Relaxed structures from a DFT study of the CsCl-type RuAl(110) / 3.2 O atoms per nm² / CsCl-type RuAl(110) junction

They can include metastable forms and reference structures, such as a clean host or a free molecule. Learned potentials proposed many of the starting structures, and made any amorphous part.

The stack (49 Al, 2 O and 49 Ru atoms), relaxed in r2SCAN under constraints:
100
Lattice="7.3069 0 0 2.4356 8.6113 0 0 0 33" pbc="T T F"
Ru 3.653 0 6.5
Al 6.089 0.861 6.5
Ru 1.218 1.722 6.5
Al 3.653 2.583 6.5
Ru 6.089 3.445 6.5
Al 1.218 4.306 6.5
Ru 3.653 5.167 6.5
Al 6.089 6.028 6.5
Ru 8.525 6.889 6.5
Al 3.653 7.75 6.5
Ru 0 0 8.609
Al 2.436 0.861 8.609
Ru 4.871 1.722 8.609
Al 7.307 2.583 8.609
Ru 2.436 3.445 8.609
Al 4.871 4.306 8.609
Ru 7.307 5.167 8.609
Al 2.436 6.028 8.609
Ru 4.871 6.889 8.609
Al 7.307 7.75 8.609
Ru 3.651 0.001 10.713
Al 6.088 0.859 10.715
Ru 1.219 1.717 10.7
Al 3.658 2.582 10.702
Ru 6.095 3.444 10.7
Al 8.523 4.307 10.715
Ru 3.652 5.168 10.695
Al 6.091 6.028 10.707
Ru 8.522 6.89 10.699
Al 3.648 7.752 10.713
Al 2.431 0.856 12.83
Ru 4.866 1.731 12.824
Al 7.318 2.584 12.793
Ru 2.454 3.431 12.811
Al 4.881 4.298 12.78
Ru 7.298 5.173 12.831
Al 2.424 6.023 12.794
Ru 4.869 6.886 12.81
Al 7.298 7.76 12.833
Ru 9.728 8.603 12.824
Al 1.238 4.286 14.843
Al 6.052 0.887 14.926
Ru 3.684 5.161 14.895
Al 6.115 6.062 14.927
Ru 8.573 6.9 14.916
Al 3.687 7.751 14.913
Ru 3.639 0.011 14.968
Ru 1.171 1.725 14.954
Al 3.61 2.585 14.955
Ru 6.062 3.478 14.978
Ru 0.034 0.047 17.07
Al 2.455 0.917 17.066
Ru 4.911 1.779 17.064
Al 7.442 2.777 17.064
Ru 5.138 4.397 17.089
Al 2.536 5.475 17.059
Ru 4.805 6.832 17.062
O 8.658 6.878 17.084
Al 7.122 7.853 17.065
O 1.263 4.215 17.33
Ru 3.639 0.002 19.169
Al 6.037 0.883 19.195
Ru 1.158 1.679 19.215
Al 3.626 2.555 19.193
Ru 6.043 3.457 19.183
Al 1.232 4.286 19.196
Al 6.122 6.07 19.204
Al 3.701 7.739 19.207
Ru 3.713 5.17 19.259
Ru 8.585 6.921 19.251
Al 2.45 0.851 21.325
Ru 4.877 1.724 21.312
Ru 2.447 3.438 21.274
Ru 7.312 5.165 21.269
Al 2.428 6.02 21.349
Ru 4.87 6.878 21.318
Al 7.294 7.759 21.319
Ru 9.737 8.603 21.303
Al 7.324 2.585 21.353
Al 4.885 4.29 21.37
Al 6.092 0.853 23.415
Ru 1.22 1.714 23.415
Al 3.656 2.575 23.415
Ru 6.092 3.436 23.415
Al 1.22 4.297 23.415
Ru 3.656 5.158 23.415
Al 6.092 6.02 23.415
Ru 8.527 6.881 23.415
Al 3.656 7.742 23.415
Ru 6.092 8.603 23.415
Al 2.438 0.853 25.524
Ru 4.874 1.714 25.524
Al 7.309 2.575 25.524
Ru 2.438 3.436 25.524
Al 4.874 4.297 25.524
Ru 7.309 5.158 25.524
Al 2.438 6.02 25.524
Ru 4.874 6.881 25.524
Al 7.309 7.742 25.524
Ru 2.438 8.603 25.524

The stack (50 Al, 2 O and 50 Ru atoms), relaxed in r2SCAN under constraints:
102
Lattice="7.3069 0 0 2.4356 8.6113 0 0 0 33" pbc="T T F"
Ru 3.653 0 6.5
Al 6.089 0.861 6.5
Ru 1.218 1.722 6.5
Al 3.653 2.583 6.5
Ru 6.089 3.445 6.5
Al 1.218 4.306 6.5
Ru 3.653 5.167 6.5
Al 6.089 6.028 6.5
Ru 8.525 6.889 6.5
Al 3.653 7.75 6.5
Ru 0 0 8.609
Al 2.436 0.861 8.609
Ru 4.871 1.722 8.609
Al 7.307 2.583 8.609
Ru 2.436 3.445 8.609
Al 4.871 4.306 8.609
Ru 7.307 5.167 8.609
Al 2.436 6.028 8.609
Ru 4.871 6.889 8.609
Al 7.307 7.75 8.609
Ru 3.654 0 10.715
Al 6.095 0.856 10.732
Ru 1.22 1.717 10.711
Al 3.676 2.567 10.691
Ru 6.09 3.443 10.702
Al 1.218 4.306 10.68
Ru 3.653 5.169 10.702
Al 6.067 6.045 10.691
Ru 8.523 6.895 10.711
Al 3.647 7.756 10.732
Ru 2.458 3.426 12.749
Ru 7.284 5.185 12.749
Al 2.44 0.844 12.823
Al 7.296 2.575 12.802
Al 4.871 4.306 12.804
Al 2.446 6.036 12.802
Al 7.303 7.767 12.823
Ru 0 0 12.899
Ru 4.872 1.714 12.861
Ru 4.871 6.897 12.861
Al 1.218 4.305 14.642
Al 3.671 2.556 14.873
Al 6.072 6.055 14.873
Al 6.09 0.851 14.976
Ru 1.183 1.693 15.01
Ru 6.031 3.381 15.039
Ru 3.712 5.23 15.039
Ru 8.559 6.919 15.01
Al 3.652 7.761 14.976
Ru 3.653 0 15.092
O 2.335 3.497 15.819
O 7.409 5.117 15.819
Ru 2.412 0.806 17.241
Ru 7.231 2.479 17.244
Ru 2.51 6.13 17.245
Ru 7.328 7.803 17.241
Ru 4.871 4.304 17.268
Al 4.843 1.717 17.417
Al 4.897 6.891 17.417
Al 2.435 8.61 17.431
Al 2.444 3.427 17.602
Al 7.296 5.18 17.602
Ru 6.083 0.857 19.491
Al 1.211 1.702 19.485
Ru 3.666 2.56 19.503
Al 6.082 3.439 19.489
Ru 1.217 4.304 19.496
Al 3.659 5.17 19.489
Ru 6.075 6.049 19.503
Al 8.53 6.907 19.485
Ru 3.658 7.751 19.491
Al 6.088 8.61 19.482
Ru 2.437 0.861 21.597
Al 4.883 1.715 21.61
Ru 7.314 2.587 21.595
Al 2.445 3.439 21.609
Ru 4.87 4.304 21.599
Al 7.296 5.17 21.609
Ru 2.427 6.021 21.595
Al 4.857 6.894 21.61
Ru 7.303 7.748 21.597
Al 2.435 8.61 21.597
Ru 6.088 0.86 23.698
Al 1.217 1.721 23.698
Ru 3.652 2.582 23.698
Al 6.088 3.443 23.698
Ru 1.217 4.304 23.698
Al 3.652 5.166 23.698
Ru 6.088 6.027 23.698
Al 8.524 6.888 23.698
Ru 3.652 7.749 23.698
Al 6.088 8.61 23.698
Ru 2.435 0.86 25.807
Al 4.87 1.721 25.807
Ru 7.306 2.582 25.807
Al 2.435 3.443 25.807
Ru 4.87 4.304 25.807
Al 7.306 5.166 25.807
Ru 2.435 6.027 25.807
Al 4.87 6.888 25.807
Ru 7.306 7.749 25.807
Al 2.435 8.61 25.807

The stack (49 Al, 2 O and 49 Ru atoms), relaxed in r2SCAN under constraints:
100
Lattice="7.3069 0 0 2.4356 8.6113 0 0 0 33" pbc="T T F"
Ru 3.653 0 6.5
Al 6.089 0.861 6.5
Ru 1.218 1.722 6.5
Al 3.653 2.583 6.5
Ru 6.089 3.445 6.5
Al 1.218 4.306 6.5
Ru 3.653 5.167 6.5
Al 6.089 6.028 6.5
Ru 8.525 6.889 6.5
Al 3.653 7.75 6.5
Ru 0 0 8.609
Al 2.436 0.861 8.609
Ru 4.871 1.722 8.609
Al 7.307 2.583 8.609
Ru 2.436 3.445 8.609
Al 4.871 4.306 8.609
Ru 7.307 5.167 8.609
Al 2.436 6.028 8.609
Ru 4.871 6.889 8.609
Al 7.307 7.75 8.609
Al 6.09 0.859 10.719
Ru 1.211 1.722 10.701
Al 3.651 2.582 10.707
Ru 6.087 3.448 10.701
Al 1.219 4.307 10.714
Ru 3.655 5.165 10.713
Al 6.093 6.025 10.713
Ru 8.527 6.888 10.7
Al 3.648 7.75 10.711
Ru 6.09 8.609 10.696
Al 2.425 0.868 12.778
Ru 4.856 1.73 12.825
Al 7.295 2.582 12.794
Ru 2.441 3.435 12.823
Al 4.875 4.308 12.829
Ru 7.321 5.174 12.824
Al 2.444 6.018 12.832
Ru 4.873 6.891 12.811
Al 7.318 7.753 12.796
Ru 2.44 8.608 12.844
Ru 3.618 0.001 14.895
Al 6.067 0.88 14.888
Al 1.255 4.277 14.926
Al 6.053 6.025 14.913
Ru 8.474 6.873 14.916
Al 3.624 7.711 14.931
Ru 1.247 1.688 14.977
Al 3.696 2.582 14.956
Ru 6.136 3.444 14.953
Ru 3.667 5.154 14.967
Ru 2.167 0.765 17.084
Al 7.175 2.396 17.066
Ru 2.395 3.385 17.063
Al 4.851 4.243 17.066
Ru 7.272 5.117 17.069
Al 2.62 5.918 17.067
Ru 4.934 6.937 17.062
O 8.391 6.892 17.083
Al 7.196 8.285 17.061
O 6.048 0.938 17.274
Al 6.074 0.879 19.169
Ru 1.261 1.703 19.181
Al 3.683 2.604 19.185
Ru 6.146 3.48 19.21
Al 1.268 4.279 19.195
Ru 3.667 5.158 19.171
Al 6.042 6.034 19.207
Ru 8.465 6.855 19.247
Al 3.621 7.702 19.201
Ru 6.032 8.606 19.257
Ru 4.861 1.721 21.27
Ru 2.431 3.436 21.311
Al 4.857 4.309 21.325
Ru 7.312 5.17 21.303
Al 2.447 6.014 21.318
Ru 4.872 6.895 21.318
Al 7.314 7.753 21.348
Ru 9.735 8.61 21.264
Al 2.421 0.871 21.369
Al 7.289 2.577 21.351
Ru 3.65 0.003 23.415
Al 6.086 0.864 23.415
Ru 1.215 1.725 23.415
Al 3.65 2.586 23.415
Ru 6.086 3.448 23.415
Al 8.522 4.309 23.415
Ru 3.65 5.17 23.415
Al 6.086 6.031 23.415
Ru 8.522 6.892 23.415
Al 3.65 7.753 23.415
Ru 7.304 0.003 25.524
Al 2.432 0.864 25.524
Ru 4.868 1.725 25.524
Al 7.304 2.586 25.524
Ru 2.432 3.448 25.524
Al 4.868 4.309 25.524
Ru 7.304 5.17 25.524
Al 2.432 6.031 25.524
Ru 4.868 6.892 25.524
Al 7.304 7.753 25.524

One of the parted halves (30 Al, 2 O and 30 Ru atoms), relaxed in r2SCAN with the first 20 atoms held:
62
Lattice="7.3069 0 0 2.4356 8.6113 0 0 0 33" pbc="T T F"
Ru 3.653 0 6.5
Al 6.089 0.861 6.5
Ru 1.218 1.722 6.5
Al 3.653 2.583 6.5
Ru 6.089 3.445 6.5
Al 1.218 4.306 6.5
Ru 3.653 5.167 6.5
Al 6.089 6.028 6.5
Ru 8.525 6.889 6.5
Al 3.653 7.75 6.5
Ru 0 0 8.609
Al 2.436 0.861 8.609
Ru 4.871 1.722 8.609
Al 7.307 2.583 8.609
Ru 2.436 3.445 8.609
Al 4.871 4.306 8.609
Ru 7.307 5.167 8.609
Al 2.436 6.028 8.609
Ru 4.871 6.889 8.609
Al 7.307 7.75 8.609
Al 6.09 0.858 10.698
Ru 1.217 1.721 10.715
Al 3.651 2.584 10.698
Ru 6.09 3.446 10.713
Al 8.524 4.305 10.699
Ru 3.653 5.168 10.713
Al 6.088 6.027 10.703
Ru 8.523 6.886 10.713
Al 3.653 7.749 10.699
Ru 6.087 8.608 10.713
Al 2.438 0.859 12.829
Ru 4.871 1.721 12.802
Al 7.303 2.584 12.829
Ru 2.436 3.448 12.81
Al 4.864 4.314 12.831
Ru 7.309 5.165 12.818
Al 2.435 6.027 12.834
Ru 4.868 6.889 12.818
Al 7.313 7.741 12.831
Ru 2.435 8.606 12.811
Al 6.095 0.868 14.902
Ru 1.218 1.722 14.922
Al 3.647 2.575 14.902
Ru 6.074 3.449 14.926
Al 8.516 4.289 14.919
Ru 3.641 5.172 14.95
Al 6.089 6.027 14.913
Ru 8.537 6.883 14.949
Al 3.662 7.765 14.919
Ru 6.104 8.606 14.926
Ru 7.263 0.012 16.984
Al 2.406 0.843 16.968
Ru 4.87 1.721 16.996
Al 7.335 2.598 16.968
Ru 2.477 3.429 16.984
Ru 7.318 5.174 16.977
Ru 4.859 6.878 16.977
Al 4.952 4.274 17.09
Al 7.224 7.778 17.089
Al 2.435 6.026 17.216
O 3.735 5.161 18.104
O 8.445 6.898 18.103

One of the parted halves (20 Al and 20 Ru atoms), relaxed in r2SCAN with the first 20 atoms held:
40
Lattice="7.3069 0 0 2.4356 8.6113 0 0 0 33" pbc="T T F"
Al 6.086 0.86 23.517
Ru 1.215 1.721 23.517
Al 3.651 2.582 23.517
Ru 6.086 3.444 23.517
Al 8.522 4.305 23.517
Ru 3.651 5.166 23.517
Al 6.086 6.027 23.517
Ru 8.522 6.888 23.517
Al 3.651 7.749 23.517
Ru 6.086 8.61 23.517
Al 2.433 0.86 25.626
Ru 4.868 1.721 25.626
Al 7.304 2.582 25.626
Ru 2.433 3.444 25.626
Al 4.868 4.305 25.626
Ru 7.304 5.166 25.626
Al 2.433 6.027 25.626
Ru 4.868 6.888 25.626
Al 7.304 7.749 25.626
Ru 9.74 8.61 25.626
Ru 3.651 0.001 19.32
Al 6.087 0.862 19.347
Ru 1.216 1.723 19.32
Al 3.652 2.584 19.347
Ru 6.088 3.445 19.32
Al 8.523 4.307 19.347
Ru 3.652 5.168 19.319
Al 6.087 6.029 19.347
Ru 8.522 6.891 19.319
Al 3.651 7.751 19.347
Ru 7.306 0.001 21.431
Al 2.435 0.862 21.423
Ru 4.87 1.723 21.431
Al 7.305 2.584 21.422
Ru 2.434 3.445 21.431
Al 4.87 4.306 21.422
Ru 7.305 5.168 21.431
Al 2.434 6.029 21.422
Ru 4.87 6.89 21.431
Al 7.305 7.751 21.422

One of the parted halves (20 Al, 2 O and 20 Ru atoms), relaxed in r2SCAN with the first 20 atoms held:
42
Lattice="7.3069 0 0 2.4356 8.6113 0 0 0 33" pbc="T T F"
Al 6.086 0.86 23.517
Ru 1.215 1.721 23.517
Al 3.651 2.582 23.517
Ru 6.086 3.444 23.517
Al 8.522 4.305 23.517
Ru 3.651 5.166 23.517
Al 6.086 6.027 23.517
Ru 8.522 6.888 23.517
Al 3.651 7.749 23.517
Ru 6.086 8.61 23.517
Al 2.433 0.86 25.626
Ru 4.868 1.721 25.626
Al 7.304 2.582 25.626
Ru 2.433 3.444 25.626
Al 4.868 4.305 25.626
Ru 7.304 5.166 25.626
Al 2.433 6.027 25.626
Ru 4.868 6.888 25.626
Al 7.304 7.749 25.626
Ru 9.74 8.61 25.626
O 2.525 3.464 18.247
O 7.199 5.137 18.239
Al 8.524 4.318 19.132
Al 3.728 2.562 19.26
Al 6.02 6.061 19.26
Ru 3.66 0.005 19.358
Al 6.126 0.892 19.373
Ru 1.257 1.705 19.366
Ru 6.096 3.458 19.371
Ru 3.647 5.168 19.372
Ru 8.492 6.927 19.364
Al 3.627 7.738 19.374
Ru 7.305 0 21.422
Al 2.423 0.853 21.447
Ru 4.852 1.721 21.421
Al 7.293 2.567 21.429
Ru 2.421 3.449 21.408
Al 4.868 4.304 21.434
Ru 7.316 5.16 21.408
Al 2.443 6.043 21.429
Ru 4.886 6.887 21.421
Al 7.314 7.755 21.448

One of the parted halves (25 Al, 2 O and 25 Ru atoms), relaxed in r2SCAN with the first 20 atoms held:
52
Lattice="7.3069 0 0 2.4356 8.6113 0 0 0 33" pbc="T T F"
Al 6.086 0.86 23.517
Ru 1.215 1.721 23.517
Al 3.651 2.582 23.517
Ru 6.086 3.444 23.517
Al 8.522 4.305 23.517
Ru 3.651 5.166 23.517
Al 6.086 6.027 23.517
Ru 8.522 6.888 23.517
Al 3.651 7.749 23.517
Ru 6.086 8.61 23.517
Al 2.433 0.86 25.626
Ru 4.868 1.721 25.626
Al 7.304 2.582 25.626
Ru 2.433 3.444 25.626
Al 4.868 4.305 25.626
Ru 7.304 5.166 25.626
Al 2.433 6.027 25.626
Ru 4.868 6.888 25.626
Al 7.304 7.749 25.626
Ru 9.74 8.61 25.626
O 3.741 5.178 16.138
O 8.421 6.863 16.135
Al 2.433 6.03 17.03
Ru 4.871 1.721 17.244
Al 4.943 4.271 17.153
Al 7.231 7.784 17.152
Ru 7.272 0.019 17.254
Al 2.41 0.846 17.264
Al 7.331 2.601 17.265
Ru 2.468 3.428 17.255
Ru 7.312 5.178 17.262
Ru 4.859 6.879 17.264
Al 6.093 0.864 19.326
Ru 1.214 1.72 19.318
Al 3.642 2.575 19.326
Ru 6.07 3.448 19.319
Al 8.511 4.29 19.317
Ru 3.639 5.172 19.295
Al 6.086 6.025 19.327
Ru 8.532 6.88 19.295
Al 3.659 7.762 19.318
Ru 6.101 8.602 19.319
Al 2.433 0.858 21.418
Ru 4.868 1.721 21.426
Al 7.304 2.584 21.417
Ru 2.435 3.444 21.421
Al 4.862 4.315 21.417
Ru 7.306 5.163 21.418
Al 2.433 6.027 21.414
Ru 4.866 6.89 21.418
Al 7.31 7.739 21.417
Ru 9.737 8.609 21.421

One of the parted halves (30 Al and 30 Ru atoms), relaxed in r2SCAN with the first 20 atoms held:
60
Lattice="7.3069 0 0 2.4356 8.6113 0 0 0 33" pbc="T T F"
Ru 3.653 0 6.5
Al 6.089 0.861 6.5
Ru 1.218 1.722 6.5
Al 3.653 2.583 6.5
Ru 6.089 3.445 6.5
Al 1.218 4.306 6.5
Ru 3.653 5.167 6.5
Al 6.089 6.028 6.5
Ru 8.525 6.889 6.5
Al 3.653 7.75 6.5
Ru 0 0 8.609
Al 2.436 0.861 8.609
Ru 4.871 1.722 8.609
Al 7.307 2.583 8.609
Ru 2.436 3.445 8.609
Al 4.871 4.306 8.609
Ru 7.307 5.167 8.609
Al 2.436 6.028 8.609
Ru 4.871 6.889 8.609
Al 7.307 7.75 8.609
Ru 3.653 -0.001 10.71
Al 6.088 0.861 10.703
Ru 1.217 1.722 10.71
Al 3.653 2.583 10.703
Ru 6.088 3.444 10.71
Al 8.524 4.305 10.703
Ru 3.652 5.166 10.71
Al 6.088 6.027 10.703
Ru 8.524 6.889 10.71
Al 3.653 7.75 10.703
Ru -0.001 0 12.819
Al 2.435 0.861 12.822
Ru 4.87 1.721 12.819
Al 7.306 2.583 12.822
Ru 2.435 3.444 12.819
Al 4.87 4.305 12.822
Ru 7.305 5.166 12.819
Al 2.434 6.027 12.822
Ru 4.87 6.889 12.819
Al 7.306 7.749 12.822
Ru 3.652 0 14.913
Al 6.088 0.861 14.929
Ru 1.217 1.722 14.913
Al 3.653 2.583 14.929
Ru 6.088 3.444 14.913
Al 8.524 4.306 14.929
Ru 3.653 5.167 14.912
Al 6.088 6.027 14.929
Ru 8.524 6.889 14.913
Al 3.652 7.75 14.929
Ru 0 0 17.026
Al 2.435 0.862 16.993
Ru 4.87 1.723 17.026
Al 7.306 2.583 16.993
Ru 2.434 3.445 17.025
Al 4.87 4.306 16.993
Ru 7.306 5.167 17.026
Al 2.435 6.028 16.993
Ru 4.871 6.89 17.026
Al 7.306 7.751 16.994

One of the parted halves (20 Al, 2 O and 20 Ru atoms), relaxed in r2SCAN with the first 20 atoms held:
42
Lattice="7.3069 0 0 2.4356 8.6113 0 0 0 33" pbc="T T F"
Al 6.086 0.86 23.517
Ru 1.215 1.721 23.517
Al 3.651 2.582 23.517
Ru 6.086 3.444 23.517
Al 8.522 4.305 23.517
Ru 3.651 5.166 23.517
Al 6.086 6.027 23.517
Ru 8.522 6.888 23.517
Al 3.651 7.749 23.517
Ru 6.086 8.61 23.517
Al 2.433 0.86 25.626
Ru 4.868 1.721 25.626
Al 7.304 2.582 25.626
Ru 2.433 3.444 25.626
Al 4.868 4.305 25.626
Ru 7.304 5.166 25.626
Al 2.433 6.027 25.626
Ru 4.868 6.888 25.626
Al 7.304 7.749 25.626
Ru 9.74 8.61 25.626
O 4.956 6.905 18.248
O 9.633 8.579 18.236
Al 3.652 7.766 19.129
Al 6.022 0.895 19.257
Al 6.165 6.008 19.258
Ru 3.647 0.003 19.372
Ru 1.187 1.763 19.364
Al 3.629 2.573 19.374
Ru 6.098 3.45 19.359
Al 1.255 4.338 19.374
Ru 3.693 5.152 19.367
Ru 8.531 6.903 19.371
Al 2.442 0.876 21.429
Ru 4.886 1.719 21.42
Al 7.314 2.588 21.449
Ru 2.434 3.444 21.422
Al 4.859 4.297 21.447
Ru 7.286 5.166 21.421
Al 2.422 6.011 21.43
Ru 4.856 6.894 21.408
Al 7.303 7.748 21.435
Ru 2.444 8.604 21.407

One of the parted halves (25 Al, 2 O and 25 Ru atoms), relaxed in r2SCAN with the first 20 atoms held:
52
Lattice="7.3069 0 0 2.4356 8.6113 0 0 0 33" pbc="T T F"
Ru 3.653 0 6.5
Al 6.089 0.861 6.5
Ru 1.218 1.722 6.5
Al 3.653 2.583 6.5
Ru 6.089 3.445 6.5
Al 1.218 4.306 6.5
Ru 3.653 5.167 6.5
Al 6.089 6.028 6.5
Ru 8.525 6.889 6.5
Al 3.653 7.75 6.5
Ru 0 0 8.609
Al 2.436 0.861 8.609
Ru 4.871 1.722 8.609
Al 7.307 2.583 8.609
Ru 2.436 3.445 8.609
Al 4.871 4.306 8.609
Ru 7.307 5.167 8.609
Al 2.436 6.028 8.609
Ru 4.871 6.889 8.609
Al 7.307 7.75 8.609
Ru 3.651 -0.001 10.705
Al 6.091 0.859 10.708
Ru 1.218 1.723 10.7
Al 3.653 2.587 10.709
Ru 6.092 3.446 10.705
Al 8.52 4.316 10.709
Ru 3.656 5.165 10.708
Al 6.09 6.029 10.712
Ru 8.523 6.891 10.709
Al 3.66 7.741 10.709
Al 2.442 0.865 12.799
Ru 4.871 1.722 12.808
Al 7.299 2.575 12.8
Ru 2.419 3.449 12.809
Al 4.861 4.29 12.808
Ru 7.295 5.172 12.832
Al 2.435 6.025 12.8
Ru 4.881 6.88 12.831
Al 7.314 7.763 12.808
Ru 2.45 8.603 12.808
Ru 3.62 0.018 14.871
Al 6.065 0.847 14.862
Ru 1.22 1.723 14.882
Al 3.682 2.601 14.861
Ru 6.126 3.43 14.871
Ru 3.664 5.179 14.863
Ru 8.516 6.88 14.861
Al 1.294 4.273 14.975
Al 3.579 7.785 14.974
Al 6.091 6.03 15.097
O 7.399 5.18 15.99
O 4.776 6.871 15.988

One of the parted halves (25 Al and 25 Ru atoms), relaxed in r2SCAN with the first 20 atoms held:
50
Lattice="7.3069 0 0 2.4356 8.6113 0 0 0 33" pbc="T T F"
Al 6.086 0.86 23.517
Ru 1.215 1.721 23.517
Al 3.651 2.582 23.517
Ru 6.086 3.444 23.517
Al 8.522 4.305 23.517
Ru 3.651 5.166 23.517
Al 6.086 6.027 23.517
Ru 8.522 6.888 23.517
Al 3.651 7.749 23.517
Ru 6.086 8.61 23.517
Al 2.433 0.86 25.626
Ru 4.868 1.721 25.626
Al 7.304 2.582 25.626
Ru 2.433 3.444 25.626
Al 4.868 4.305 25.626
Ru 7.304 5.166 25.626
Al 2.433 6.027 25.626
Ru 4.868 6.888 25.626
Al 7.304 7.749 25.626
Ru 9.74 8.61 25.626
Al 2.433 0.859 17.246
Ru 4.869 1.721 17.213
Al 7.304 2.582 17.246
Ru 2.433 3.443 17.212
Al 4.868 4.304 17.247
Ru 7.304 5.166 17.213
Al 2.433 6.027 17.246
Ru 4.869 6.887 17.212
Al 7.304 7.749 17.246
Ru 9.739 8.61 17.212
Ru 3.651 0 19.332
Al 6.087 0.861 19.305
Ru 1.216 1.722 19.332
Al 3.651 2.583 19.305
Ru 6.087 3.445 19.332
Al 8.523 4.305 19.304
Ru 3.652 5.167 19.332
Al 6.087 6.028 19.305
Ru 8.523 6.889 19.332
Al 3.651 7.75 19.304
Al 2.433 0.86 21.425
Ru 4.869 1.721 21.414
Al 7.304 2.582 21.424
Ru 2.433 3.443 21.414
Al 4.868 4.304 21.425
Ru 7.304 5.165 21.414
Al 2.432 6.027 21.424
Ru 4.868 6.888 21.414
Al 7.304 7.749 21.425
Ru 9.74 8.61 21.414

One of the parted halves (25 Al and 25 Ru atoms), relaxed in r2SCAN with the first 20 atoms held:
50
Lattice="7.3069 0 0 2.4356 8.6113 0 0 0 33" pbc="T T F"
Ru 3.653 0 6.5
Al 6.089 0.861 6.5
Ru 1.218 1.722 6.5
Al 3.653 2.583 6.5
Ru 6.089 3.445 6.5
Al 1.218 4.306 6.5
Ru 3.653 5.167 6.5
Al 6.089 6.028 6.5
Ru 8.525 6.889 6.5
Al 3.653 7.75 6.5
Ru 0 0 8.609
Al 2.436 0.861 8.609
Ru 4.871 1.722 8.609
Al 7.307 2.583 8.609
Ru 2.436 3.445 8.609
Al 4.871 4.306 8.609
Ru 7.307 5.167 8.609
Al 2.436 6.028 8.609
Ru 4.871 6.889 8.609
Al 7.307 7.75 8.609
Al 6.086 0.857 10.7
Ru 1.215 1.718 10.711
Al 3.65 2.579 10.701
Ru 6.086 3.44 10.711
Al 8.521 4.301 10.701
Ru 3.65 5.162 10.711
Al 6.086 6.023 10.701
Ru 8.521 6.884 10.712
Al 3.651 7.746 10.701
Ru 6.086 8.607 10.712
Al 2.429 0.852 12.821
Ru 4.865 1.713 12.793
Al 7.3 2.574 12.821
Ru 2.429 3.436 12.793
Al 4.865 4.297 12.821
Ru 7.3 5.158 12.794
Al 2.429 6.019 12.822
Ru 4.865 6.88 12.793
Al 7.301 7.741 12.822
Ru 9.736 8.603 12.793
Al 6.08 0.848 14.88
Ru 1.208 1.71 14.913
Al 3.644 2.571 14.879
Ru 6.079 3.432 14.913
Al 8.516 4.293 14.88
Ru 3.645 5.154 14.913
Al 6.081 6.016 14.88
Ru 8.518 6.876 14.914
Al 3.645 7.738 14.879
Ru 6.08 8.599 14.912

One of the parted halves (25 Al, 2 O and 25 Ru atoms), relaxed in r2SCAN with the first 20 atoms held:
52
Lattice="7.3069 0 0 2.4356 8.6113 0 0 0 33" pbc="T T F"
Al 6.086 0.86 23.517
Ru 1.215 1.721 23.517
Al 3.651 2.582 23.517
Ru 6.086 3.444 23.517
Al 8.522 4.305 23.517
Ru 3.651 5.166 23.517
Al 6.086 6.027 23.517
Ru 8.522 6.888 23.517
Al 3.651 7.749 23.517
Ru 6.086 8.61 23.517
Al 2.433 0.86 25.626
Ru 4.868 1.721 25.626
Al 7.304 2.582 25.626
Ru 2.433 3.444 25.626
Al 4.868 4.305 25.626
Ru 7.304 5.166 25.626
Al 2.433 6.027 25.626
Ru 4.868 6.888 25.626
Al 7.304 7.749 25.626
Ru 9.74 8.61 25.626
O 1.31 1.739 16.138
O 5.991 3.425 16.138
Al 7.304 2.581 17.031
Al 2.506 0.825 17.153
Al 4.794 4.338 17.154
Ru 4.868 6.887 17.243
Ru 4.877 1.732 17.263
Ru 2.423 3.432 17.264
Ru 7.269 5.182 17.255
Al 2.408 6.01 17.265
Al 7.329 7.765 17.265
Ru 2.467 8.593 17.254
Ru 3.635 0.005 19.319
Al 6.077 0.846 19.317
Ru 1.204 1.728 19.295
Al 3.651 2.582 19.327
Ru 6.097 3.436 19.295
Al 1.224 4.318 19.318
Ru 3.665 5.159 19.319
Al 6.093 6.032 19.326
Ru 8.521 6.888 19.318
Al 3.643 7.743 19.326
Ru 0 0 21.421
Al 2.427 0.87 21.417
Ru 4.871 1.719 21.418
Al 7.304 2.582 21.414
Ru 2.431 3.446 21.418
Al 4.875 4.294 21.417
Ru 7.301 5.165 21.421
Al 2.433 6.025 21.418
Ru 4.868 6.888 21.426
Al 7.303 7.752 21.418
